Relaxed structures from a DFT study of a regular O atom near the interface of SiO2 on the polar faces of 4H-SiC

They can include metastable forms and reference structures, such as a clean host or a free molecule. Learned potentials proposed many of the starting structures, and made any amorphous part.

A reaction's end (C91H9O63Si120, charge +1), relaxed in r2SCAN:
283
Lattice="11.0972 0 0 -0.4268 11.089 0 -0.8096 0.6209 25.9901" pbc="T T T"
C 4.06 4.633 0.501
C 4.93 1.632 0.643
C 3.17 7.624 0.622
C 7.959 1.039 0.73
C 0.971 5.3 0.721
C 6.157 6.861 0.696
C 8.275 9.025 0.696
C 10.85 0.11 0.757
C 1.885 2.38 0.754
C 10.012 3.049 0.779
C 7.032 3.888 0.772
C 9.183 6.065 0.809
C 0.183 8.287 0.798
C 5.303 9.814 0.778
C 2.317 10.558 0.752
Si 3.625 2.896 1.226
Si 2.753 5.851 1.161
Si 6.594 2.173 1.339
Si 5.737 5.128 1.286
Si 7.853 7.319 1.344
Si 4.877 8.083 1.325
Si 1.895 8.816 1.334
Si 7.033 10.319 1.261
Si 1.458 0.659 1.37
Si 0.604 3.577 1.374
Si 8.737 4.315 1.381
Si -0.226 6.583 1.427
Si 9.982 9.498 1.368
Si 4.032 11.04 1.354
Si 9.632 1.362 1.486
C 2.751 5.841 3.122
C 6.594 2.149 3.231
C 3.619 2.896 3.159
C 5.728 5.11 3.191
C 7.875 7.317 3.231
C 4.878 8.07 3.214
C 1.905 8.803 3.228
C 7.034 10.309 3.187
C 4.034 11.034 3.237
C 1.468 0.666 3.255
C 9.601 1.386 3.325
C 0.619 3.607 3.257
C 8.735 4.354 3.258
C -0.221 6.57 3.285
C 10 9.519 3.255
Si 3.185 1.177 3.848
Si 5.309 3.385 3.834
Si 2.341 4.124 3.813
Si 7.438 5.592 3.846
Si 4.448 6.339 3.815
Si 1.497 7.07 3.843
Si 6.592 8.569 3.828
Si 6.171 0.427 3.852
Si 0.21 1.894 3.911
Si 8.298 2.63 3.881
Si 10.445 4.842 3.883
Si 9.582 7.802 3.88
Si 3.606 9.305 3.856
Si 0.619 10.024 3.871
Si 8.726 10.749 3.889
C 5.314 3.38 5.742
C 2.344 4.125 5.732
C 7.442 5.594 5.744
C 4.455 6.342 5.728
C 1.494 7.072 5.746
C 6.59 8.564 5.736
C 6.17 0.416 5.751
C 3.185 1.171 5.758
C 0.201 1.896 5.791
C 8.297 2.63 5.767
C 10.443 4.848 5.767
C 9.584 7.806 5.769
C 3.608 9.302 5.759
C 0.623 10.028 5.773
C 8.724 10.754 5.777
Si 1.482 0.668 6.396
Si 9.58 1.395 6.378
Si 6.587 2.137 6.37
Si 3.613 2.892 6.379
Si 0.64 3.627 6.374
Si 8.729 4.359 6.365
Si 5.731 5.11 6.354
Si 2.763 5.843 6.375
Si -0.216 6.577 6.364
Si 7.865 7.325 6.356
Si 4.885 8.066 6.362
Si 1.908 8.796 6.382
Si 10.011 9.531 6.391
Si 7.015 10.277 6.388
Si 4.038 11.025 6.383
C 8.732 4.358 8.25
C 5.728 5.113 8.25
C -0.212 6.582 8.247
C 7.863 7.332 8.243
C 1.48 0.671 8.292
C 9.579 1.393 8.257
C 6.582 2.128 8.26
C 3.615 2.886 8.286
C 0.645 3.629 8.258
C 2.761 5.844 8.285
C 4.888 8.065 8.273
C 1.909 8.797 8.285
C 10.013 9.536 8.282
C 7.015 10.281 8.291
C 4.036 11.021 8.291
Si 10.041 3.108 8.848
Si 6.996 3.858 8.836
Si 9.165 6.112 8.824
Si 7.877 0.922 8.91
Si 4.884 1.655 8.936
Si 1.91 2.403 8.921
Si 4.034 4.607 8.915
Si 1.052 5.346 8.906
Si 6.167 6.831 8.882
Si 3.188 7.567 8.909
Si 0.197 8.301 8.898
Si 8.3 9.048 8.899
Si 5.311 9.788 8.913
Si 2.331 10.526 8.913
Si -0.663 11.268 8.904
C 10.052 3.098 10.715
C 6.987 3.848 10.692
C 9.165 6.118 10.678
C 7.88 0.926 10.826
C 1.908 2.412 10.833
C 4.039 4.609 10.829
C 1.052 5.345 10.822
C 6.169 6.83 10.811
C 3.195 7.571 10.849
C 0.193 8.296 10.794
C 8.298 9.047 10.8
C 5.312 9.788 10.85
C 2.326 10.527 10.808
C -0.668 11.277 10.802
C 4.881 1.651 10.873
Si 8.734 4.354 11.11
Si 1.469 0.681 11.413
Si 5.771 5.079 11.394
Si -0.255 6.561 11.401
Si 7.9 7.301 11.388
Si 4.905 8.065 11.387
Si 1.885 8.81 11.421
Si 10.016 9.548 11.398
Si 7.036 10.289 11.44
Si 9.59 1.43 11.454
Si 6.607 2.163 11.455
Si 3.598 2.9 11.503
Si 0.603 3.622 11.459
Si 2.76 5.832 11.457
Si 4.012 11.009 11.484
C 8.738 4.339 12.837
C 1.472 0.683 13.273
C 5.821 5.064 13.275
C -0.279 6.532 13.308
C 7.923 7.264 13.286
C 1.853 8.801 13.296
C 10.012 9.563 13.271
C 7.032 10.294 13.33
C 9.586 1.459 13.438
C 6.622 2.17 13.392
C 0.561 3.627 13.415
C 2.774 5.852 13.363
C 4.011 10.992 13.41
C 3.58 2.925 13.473
C 4.921 8.052 13.568
Si 7.642 5.431 13.819
Si 8.357 2.879 13.897
Si 10.195 4.792 13.866
Si 4.529 6.209 13.931
Si 1.417 7.071 13.912
Si 9.619 7.818 13.865
Si 0.599 10.061 13.898
Si 8.743 10.793 13.945
Si 6.168 0.431 13.984
Si 3.151 1.161 13.977
Si 0.224 1.88 14.006
Si 5.349 3.393 13.978
Si 6.775 8.557 13.953
Si 2.234 4.188 14.059
Si 3.467 9.287 14.053
H 4.993 8.093 14.69
C 8.72 4.408 15.166
H 1.27 7.15 15.358
O 9.565 7.958 15.495
O 0.661 10.222 15.543
O 6.053 0.42 15.596
O 2.954 1.026 15.606
O 5.514 3.603 15.608
O 4.773 6.12 15.56
O 7.029 8.576 15.592
O 8.753 10.534 15.576
O 0.432 1.672 15.664
O 1.979 4.49 15.669
O 3.284 8.964 15.664
Si 1.525 0.553 16.244
Si 8.525 9.025 16.16
H 8.699 4.448 16.252
Si 5.177 4.878 16.55
H 10.401 1.786 17.114
Si 2.385 5.127 17.118
O 2.443 6.747 17.105
Si 3.056 8.252 17.14
Si 6.219 0.755 17.161
O 7.447 1.791 17.31
O 3.861 4.543 17.418
O 4.88 1.467 17.747
O 6.262 5.27 17.668
O 4.546 8.195 17.748
O 8.767 8.969 17.724
O 1.22 11.504 17.839
O 6.08 10.412 17.878
O 10.008 1.531 17.959
O 2.075 9.104 18.093
O 1.485 4.577 18.339
Si 8.599 2.159 18.392
O 8.717 3.782 18.514
Si 5.569 9.07 18.638
O 8.942 6.488 18.7
Si 8.384 7.991 18.957
O 6.77 8.067 19.036
Si 1.459 10.33 18.966
Si 4.545 2.212 19.157
O 2.982 2.596 19.283
Si 5.879 5.035 19.274
O 5.477 3.482 19.43
Si 8.703 5.081 19.488
O 0.037 10.02 19.648
Si 1.872 3.697 19.668
H 4.828 5.937 19.733
O 8.143 1.454 19.775
O 4.81 9.537 19.968
O 7.228 5.233 20.143
O 0.517 2.99 20.205
O 2.482 10.671 20.192
O 4.961 1.147 20.288
O 9.026 8.593 20.295
O 9.806 4.876 20.64
Si 4.042 10.755 20.681
Si 10.075 9.699 20.831
O 2.428 4.652 20.881
Si 8.653 1.174 21.281
Si -0.524 3.606 21.302
O 9.242 10.997 21.316
O 9.502 2.488 21.726
O 1.05 6.705 21.752
O -0.233 9.034 22.078
O 7.336 0.935 22.209
Si 1.646 5.254 22.179
O 4.521 10.653 22.223
O 0.404 4.224 22.5
Si 0.193 7.643 22.758
Si 5.616 11.518 23.07
O 9.964 6.8 23.2
O 2.53 5.515 23.51
O 5.207 1.561 23.829
O 1.141 7.921 24.047
O 8.831 4.463 24.096
O 4.11 3.701 24.221
O 9.764 2.032 24.312
O 5.082 5.989 24.31
O 3.937 8.182 24.265
O 6.679 8.244 24.275
O 2.391 10.119 24.331
O 8.708 10.375 24.328
O 6.159 10.651 24.308
O -0.002 11.233 24.328
O 2.612 1.589 24.366
Si 9.59 5.879 24.468
Si 3.68 5.177 24.604
Si 4.068 2.205 24.747
Si 5.322 7.512 24.815
Si 2.443 8.563 24.761
Si 7.317 9.668 24.832
Si 1.497 11.319 24.898
Si 9.631 11.625 24.881
Si 8.796 3.123 25.039
O 7.443 2.141 25.321
O -0.093 5.663 25.282
O 8.551 6.768 25.352
H 0.994 3.012 25.649
H 6.253 4.497 25.668
H -0.646 8.861 25.692
H 4.459 10.445 25.676

A reaction's end (C91H9O63Si120, charge +1), relaxed in r2SCAN:
283
Lattice="11.0972 0 0 -0.4268 11.089 0 -0.8096 0.6209 25.9901" pbc="T T T"
C 4.062 4.631 0.5
C 4.932 1.63 0.638
C 3.172 7.621 0.624
C 7.96 1.037 0.728
C 0.972 5.297 0.72
C 6.159 6.859 0.696
C 8.277 9.023 0.696
C 2.317 10.556 0.749
C 10.85 0.108 0.754
C 1.885 2.378 0.751
C 10.013 3.048 0.776
C 7.032 3.886 0.772
C 9.183 6.063 0.808
C 0.183 8.285 0.796
C 5.303 9.811 0.776
Si 3.625 2.894 1.225
Si 2.753 5.849 1.163
Si 6.595 2.171 1.34
Si 5.738 5.126 1.288
Si 7.854 7.317 1.345
Si 4.878 8.081 1.327
Si 1.895 8.814 1.334
Si 7.033 10.317 1.262
Si 1.458 0.657 1.369
Si 0.605 3.575 1.374
Si 8.737 4.313 1.382
Si -0.226 6.581 1.427
Si 9.983 9.495 1.369
Si 4.033 11.038 1.352
Si 9.632 1.361 1.485
C 2.748 5.838 3.12
C 6.592 2.146 3.23
C 3.617 2.893 3.156
C 5.726 5.107 3.191
C 7.873 7.314 3.23
C 4.876 8.067 3.213
C 1.902 8.801 3.226
C 7.031 10.307 3.185
C 4.032 11.031 3.234
C 1.466 0.664 3.252
C 9.599 1.383 3.323
C 0.616 3.604 3.255
C 8.733 4.351 3.257
C -0.224 6.567 3.283
C 9.998 9.517 3.253
Si 3.181 1.174 3.847
Si 5.307 3.382 3.834
Si 2.337 4.121 3.812
Si 7.436 5.589 3.847
Si 4.445 6.336 3.816
Si 1.494 7.067 3.843
Si 6.589 8.566 3.829
Si 6.168 0.424 3.852
Si 0.207 1.891 3.911
Si 8.296 2.628 3.882
Si 10.442 4.839 3.884
Si 9.579 7.8 3.88
Si 3.603 9.302 3.856
Si 0.616 10.022 3.871
Si 8.723 10.746 3.889
C 6.165 0.412 5.75
C 5.308 3.375 5.74
C 2.338 4.12 5.73
C 7.437 5.591 5.744
C 4.449 6.338 5.725
C 1.488 7.069 5.744
C 6.586 8.561 5.733
C 3.179 1.168 5.755
C 0.196 1.893 5.791
C 8.292 2.627 5.767
C 10.438 4.845 5.767
C 9.58 7.803 5.768
C 3.602 9.299 5.755
C 0.616 10.026 5.771
C 8.72 10.751 5.775
Si 1.476 0.665 6.397
Si 9.574 1.391 6.381
Si 6.581 2.133 6.37
Si 3.607 2.888 6.379
Si 0.635 3.624 6.376
Si 8.723 4.356 6.368
Si 5.724 5.105 6.354
Si 2.757 5.839 6.374
Si -0.221 6.574 6.366
Si 7.86 7.323 6.356
Si 4.879 8.062 6.362
Si 1.902 8.794 6.382
Si 10.006 9.528 6.392
Si 7.01 10.274 6.387
Si 4.031 11.022 6.381
C 5.72 5.107 8.244
C -0.22 6.579 8.25
C 7.856 7.329 8.239
C 1.472 0.668 8.293
C 9.571 1.389 8.26
C 6.575 2.124 8.26
C 3.606 2.883 8.285
C 0.637 3.625 8.261
C 8.725 4.354 8.253
C 2.751 5.838 8.279
C 4.879 8.061 8.265
C 1.899 8.795 8.279
C 10.004 9.533 8.283
C 7.008 10.277 8.286
C 4.027 11.019 8.285
Si 6.986 3.854 8.836
Si 9.156 6.11 8.827
Si 7.867 0.915 8.911
Si 4.875 1.65 8.934
Si 1.902 2.398 8.923
Si 10.033 3.104 8.851
Si 4.025 4.605 8.913
Si 1.045 5.343 8.91
Si 6.157 6.827 8.88
Si 3.178 7.562 8.908
Si 0.19 8.298 8.899
Si 8.29 9.043 8.897
Si 5.3 9.783 8.912
Si 2.324 10.521 8.912
Si -0.671 11.263 8.907
C 10.042 3.092 10.72
C 6.976 3.844 10.694
C 9.153 6.115 10.685
C 7.869 0.92 10.833
C 1.897 2.407 10.837
C 4.027 4.607 10.829
C 1.041 5.341 10.83
C 6.156 6.825 10.786
C 3.177 7.564 10.822
C 0.182 8.293 10.799
C 8.287 9.042 10.803
C 5.299 9.783 10.825
C 2.318 10.523 10.808
C -0.677 11.27 10.808
C 4.871 1.65 10.871
Si 8.722 4.349 11.111
Si 1.463 0.673 11.415
Si 5.76 5.086 11.387
Si -0.266 6.559 11.405
Si 7.872 7.294 11.378
Si 4.883 8.055 11.437
Si 1.884 8.799 11.419
Si 10.005 9.54 11.401
Si 7.01 10.278 11.428
Si 9.579 1.423 11.455
Si 6.594 2.16 11.454
Si 3.59 2.899 11.503
Si 0.595 3.619 11.464
Si 2.754 5.84 11.458
Si 4.012 11 11.475
C 8.728 4.334 12.838
C 1.465 0.674 13.278
C 5.803 5.074 13.272
C -0.3 6.534 13.32
C 7.884 7.269 13.302
C 1.863 8.795 13.3
C 10.002 9.554 13.287
C 7.008 10.271 13.342
C 6.609 2.169 13.399
C 0.553 3.625 13.428
C 2.772 5.859 13.375
C 4.893 8.049 13.396
C 4.01 10.983 13.405
C 9.572 1.446 13.451
C 3.57 2.919 13.477
Si 7.619 5.421 13.811
Si 8.343 2.874 13.899
Si 10.183 4.788 13.87
Si 4.543 6.287 13.923
Si 1.411 7.074 13.914
Si 9.582 7.814 13.852
Si 6.624 8.519 13.854
Si 0.609 10.046 13.898
Si 8.718 10.774 13.931
Si 6.15 0.429 13.981
Si 3.15 1.146 13.973
Si 0.218 1.872 14.009
Si 5.335 3.407 13.97
Si 3.536 9.229 14.018
Si 2.235 4.196 14.061
C 8.703 4.405 15.167
H 1.255 7.159 15.364
O 9.474 7.929 15.5
O 6.072 0.388 15.605
O 2.952 1.008 15.607
O 5.512 3.629 15.602
O 4.845 6.194 15.559
O 3.34 8.961 15.641
O 0.646 10.204 15.552
O 8.673 10.501 15.579
O 0.427 1.656 15.672
O 1.989 4.508 15.678
O 6.925 8.531 15.657
Si 1.524 0.538 16.24
Si 8.551 9.03 16.208
H 8.679 4.445 16.253
H 6.176 8.305 16.253
Si 5.2 4.919 16.527
H 10.413 1.793 17.113
Si 2.412 5.156 17.111
O 2.509 6.778 17.11
Si 3.135 8.274 17.108
Si 6.23 0.764 17.16
O 7.444 1.813 17.311
O 3.89 4.579 17.405
O 4.878 1.442 17.749
O 6.283 5.309 17.659
O 4.677 8.241 17.662
O 8.742 8.963 17.765
O 1.216 11.487 17.839
O 10.004 1.526 17.948
O 6.134 10.434 17.91
O 2.207 9.136 18.11
O 1.512 4.625 18.342
Si 8.603 2.163 18.392
O 8.726 3.784 18.526
O 8.933 6.491 18.721
Si 5.588 9.115 18.687
Si 8.387 7.984 19.018
Si 1.489 10.325 18.965
Si 4.546 2.219 19.142
O 6.774 8.102 19.108
O 2.987 2.62 19.259
Si 5.881 5.039 19.256
O 5.497 3.48 19.385
Si 8.699 5.076 19.506
O 0.067 9.956 19.627
Si 1.884 3.725 19.659
H 4.824 5.932 19.72
O 8.153 1.45 19.773
O 4.746 9.552 19.959
O 7.219 5.234 20.145
O 0.523 3.02 20.183
O 2.459 10.711 20.223
O 4.953 1.17 20.294
O 9.052 8.583 20.335
O 9.799 4.882 20.66
Si 4.019 10.788 20.701
Si -0.981 9.695 20.838
O 2.447 4.658 20.885
Si 8.677 1.17 21.276
Si -0.511 3.612 21.301
O 9.283 11.004 21.289
O 9.523 2.484 21.716
O 1.054 6.703 21.752
O -0.199 9.042 22.091
O 7.361 0.919 22.204
Si 1.66 5.257 22.183
O 4.535 10.664 22.225
O 0.421 4.221 22.497
Si 0.204 7.639 22.768
Si 5.635 11.527 23.075
O 9.967 6.803 23.199
O 2.539 5.524 23.51
O 5.225 1.578 23.818
O 8.836 4.46 24.089
O 1.149 7.905 24.057
O 4.102 3.7 24.215
O 9.761 2.03 24.306
O 5.087 5.987 24.309
O 3.941 8.18 24.265
O 6.679 8.247 24.271
O 2.385 10.11 24.324
O 8.712 10.372 24.323
O 6.166 10.655 24.31
O 0 11.24 24.323
O 2.627 1.576 24.355
Si 9.589 5.879 24.467
Si 3.685 5.177 24.608
Si 4.076 2.204 24.744
Si 5.326 7.511 24.818
Si 2.448 8.558 24.767
Si 7.321 9.666 24.834
Si 1.5 11.315 24.896
Si 9.633 11.625 24.88
Si 8.798 3.122 25.038
O 7.444 2.14 25.319
O -0.094 5.663 25.279
O 8.546 6.763 25.349
H 0.994 3.01 25.645
H 6.254 4.495 25.667
H -0.647 8.859 25.69
H 4.46 10.441 25.674

A reaction's end (C91H9O63Si120, charge +1), relaxed in HSE06:
283
Lattice="11.0972 0 0 -0.4268 11.089 0 -0.8096 0.6209 25.9901" pbc="T T T"
C 4.057 4.633 0.513
C 3.166 7.623 0.638
C 7.962 1.045 0.743
C 4.933 1.632 0.659
C 0.967 5.299 0.733
C 6.153 6.862 0.714
C 8.271 9.03 0.713
C 10.849 0.112 0.78
C 1.885 2.379 0.773
C 10.012 3.05 0.804
C 7.03 3.889 0.79
C 9.182 6.066 0.816
C 0.181 8.288 0.817
C 5.303 9.815 0.792
C 2.316 10.559 0.772
Si 3.626 2.896 1.24
Si 2.749 5.85 1.177
Si 5.734 5.128 1.3
Si 4.873 8.084 1.339
Si 7.032 10.325 1.279
Si 1.458 0.66 1.39
Si 6.595 2.174 1.359
Si 0.605 3.577 1.394
Si 8.735 4.318 1.399
Si -0.228 6.583 1.445
Si 7.851 7.32 1.356
Si 1.893 8.817 1.352
Si 9.979 9.498 1.385
Si 4.032 11.042 1.369
Si 9.631 1.363 1.508
C 2.749 5.841 3.132
C 6.593 2.149 3.246
C 3.619 2.896 3.17
C 5.725 5.11 3.203
C 7.874 7.317 3.241
C 4.876 8.07 3.225
C 1.903 8.803 3.241
C 7.033 10.31 3.2
C 4.034 11.034 3.25
C 1.467 0.665 3.271
C 9.6 1.385 3.344
C 0.618 3.607 3.273
C 8.733 4.355 3.272
C -0.223 6.569 3.299
C 9.997 9.519 3.268
Si 5.308 3.385 3.844
Si 2.34 4.124 3.822
Si 4.446 6.339 3.824
Si 6.59 8.569 3.836
Si 6.17 0.426 3.863
Si 3.184 1.177 3.857
Si 0.21 1.893 3.923
Si 8.297 2.631 3.892
Si 10.443 4.842 3.894
Si 7.435 5.593 3.856
Si 1.496 7.069 3.853
Si 9.579 7.801 3.89
Si 3.605 9.305 3.867
Si 0.616 10.023 3.883
Si 8.724 10.747 3.901
C 5.312 3.378 5.747
C 2.343 4.123 5.736
C 4.452 6.341 5.731
C 6.588 8.562 5.74
C 6.169 0.413 5.759
C 3.184 1.17 5.762
C 0.201 1.895 5.799
C 8.295 2.63 5.775
C 10.441 4.847 5.775
C 7.44 5.593 5.751
C 1.492 7.07 5.752
C 9.582 7.804 5.776
C 3.606 9.301 5.764
C 0.619 10.026 5.78
C 8.722 10.751 5.784
Si 1.482 0.666 6.398
Si 9.578 1.392 6.379
Si 6.584 2.135 6.372
Si 3.612 2.89 6.381
Si 0.641 3.627 6.375
Si 8.726 4.359 6.369
Si 5.727 5.109 6.355
Si 2.761 5.842 6.378
Si -0.218 6.575 6.368
Si 7.862 7.325 6.359
Si 4.883 8.064 6.366
Si 1.906 8.795 6.386
Si 10.008 9.528 6.397
Si 7.014 10.274 6.393
Si 4.036 11.024 6.386
C 5.724 5.111 8.245
C 7.86 7.33 8.244
C 1.48 0.669 8.291
C 9.577 1.389 8.255
C 6.579 2.124 8.259
C 3.613 2.884 8.284
C 0.646 3.628 8.257
C 8.73 4.356 8.255
C 2.758 5.841 8.281
C -0.214 6.58 8.252
C 4.885 8.063 8.268
C 1.906 8.795 8.281
C 10.008 9.531 8.288
C 7.015 10.276 8.293
C 4.034 11.019 8.286
Si 10.044 3.102 8.836
Si 6.989 3.855 8.825
Si 9.162 6.113 8.821
Si 7.875 0.918 8.904
Si 4.88 1.65 8.931
Si 1.91 2.4 8.916
Si 4.03 4.606 8.909
Si 1.053 5.345 8.906
Si 6.16 6.83 8.88
Si 3.187 7.565 8.91
Si 0.198 8.299 8.897
Si 8.295 9.041 8.903
Si 5.306 9.784 8.915
Si 2.332 10.521 8.909
Si -0.662 11.264 8.897
C 10.057 3.09 10.7
C 6.981 3.845 10.682
C 9.159 6.113 10.683
C 7.881 0.924 10.817
C 1.907 2.41 10.825
C 4.033 4.607 10.821
C 1.051 5.343 10.821
C 6.158 6.826 10.79
C 3.192 7.568 10.82
C 0.193 8.292 10.792
C 8.292 9.032 10.82
C 5.308 9.786 10.824
C 2.327 10.523 10.8
C -0.666 11.271 10.79
C 4.877 1.649 10.865
Si 8.733 4.34 11.067
Si 1.475 0.676 11.398
Si 9.594 1.419 11.43
Si 6.601 2.159 11.435
Si 0.606 3.621 11.447
Si 5.762 5.085 11.364
Si 2.764 5.846 11.45
Si -0.255 6.561 11.393
Si 7.87 7.276 11.361
Si 1.897 8.8 11.413
Si 10.021 9.544 11.385
Si 7.015 10.288 11.428
Si 3.597 2.899 11.492
Si 4.894 8.067 11.457
Si 4.018 10.999 11.475
C 8.758 4.299 12.798
C 1.484 0.687 13.255
C 5.8 5.074 13.255
C -0.293 6.531 13.304
C 7.917 7.391 13.293
C 1.876 8.798 13.288
C 10.036 9.585 13.255
C 7.018 10.33 13.318
C 9.604 1.439 13.412
C 6.618 2.183 13.372
C 0.563 3.63 13.406
C 2.791 5.864 13.358
C 4.917 8.069 13.403
C 4.016 10.985 13.401
C 3.574 2.923 13.459
Si 10.197 4.782 13.844
Si 7.577 5.171 13.806
Si 9.662 7.874 13.846
Si 8.376 2.807 13.855
Si 4.553 6.313 13.93
Si 1.428 7.074 13.898
Si 0.636 10.065 13.88
Si 8.738 10.782 13.924
Si 6.155 0.452 13.968
Si 3.159 1.149 13.962
Si 0.24 1.875 13.991
Si 5.324 3.398 13.962
Si 2.243 4.204 14.046
Si 6.617 8.637 13.958
Si 3.544 9.224 14.037
H 7.756 6.841 14.274
C 8.713 4.324 15.136
H 1.258 7.149 15.343
O 4.82 6.169 15.545
O 9.524 7.951 15.469
O 0.671 10.222 15.521
O 6.063 0.459 15.58
O 2.95 1.031 15.588
O 0.43 1.661 15.646
O 5.522 3.642 15.58
O 6.988 8.582 15.572
O 3.321 8.938 15.648
O 8.738 10.522 15.551
O 1.973 4.496 15.654
Si 8.483 9.022 16.131
Si 1.529 0.548 16.225
H 8.659 4.356 16.219
Si 5.18 4.917 16.525
H 10.402 1.79 17.104
Si 2.386 5.14 17.096
O 2.442 6.754 17.075
Si 3.068 8.252 17.117
Si 6.216 0.757 17.152
O 7.451 1.778 17.322
O 3.866 4.568 17.383
O 4.883 1.47 17.741
O 6.265 5.278 17.652
O 8.743 8.947 17.69
O 4.527 8.195 17.79
O 6.062 10.406 17.85
O 1.219 11.495 17.82
O 10.011 1.546 17.95
O 2.067 9.102 18.057
O 1.498 4.596 18.326
Si 8.603 2.161 18.393
O 8.71 3.786 18.496
Si 5.568 9.076 18.642
O 8.939 6.483 18.701
Si 8.381 7.988 18.941
Si 1.469 10.321 18.944
O 6.771 8.075 19.033
Si 4.542 2.222 19.143
O 2.983 2.616 19.263
Si 5.874 5.04 19.254
O 5.474 3.49 19.405
Si 8.694 5.075 19.482
Si 1.879 3.717 19.654
H 4.824 5.942 19.716
O 0.059 10.02 19.654
O 8.166 1.467 19.783
O 4.856 9.567 19.985
O 7.22 5.23 20.129
O 0.526 3.009 20.185
O 2.506 10.66 20.158
O 4.949 1.168 20.282
O 9.041 8.598 20.262
O 9.787 4.852 20.638
Si 4.052 10.771 20.675
Si 10.086 9.691 20.821
O 2.433 4.663 20.871
Si 8.669 1.168 21.285
Si -0.514 3.6 21.293
O 9.242 10.98 21.308
O 9.54 2.464 21.733
O 1.054 6.7 21.764
O -0.243 9.012 22.071
O 7.346 0.94 22.207
Si 1.656 5.25 22.177
O 4.518 10.685 22.221
O 0.416 4.219 22.484
Si 0.195 7.634 22.767
Si 5.624 11.53 23.07
O 9.974 6.789 23.223
O 2.537 5.498 23.51
O 5.223 1.57 23.844
O 8.832 4.461 24.129
O 1.146 7.921 24.05
O 4.116 3.7 24.242
O 9.754 2.031 24.338
O 5.075 5.994 24.327
O 3.933 8.185 24.287
O 6.674 8.248 24.304
O 6.166 10.653 24.299
O 2.626 1.583 24.384
O 2.38 10.118 24.352
O 8.71 10.377 24.359
O -0.002 11.25 24.353
Si 9.591 5.877 24.493
Si 3.679 5.175 24.615
Si 4.078 2.204 24.762
Si 5.316 7.516 24.836
Si 2.438 8.564 24.777
Si 7.313 9.674 24.848
Si 1.498 11.323 24.919
Si 9.63 11.629 24.907
Si 8.795 3.121 25.069
O -0.099 5.667 25.313
O 7.445 2.143 25.359
O 8.555 6.763 25.375
H 0.993 3.008 25.669
H 6.251 4.497 25.686
H -0.648 8.864 25.713
H 4.464 10.447 25.69
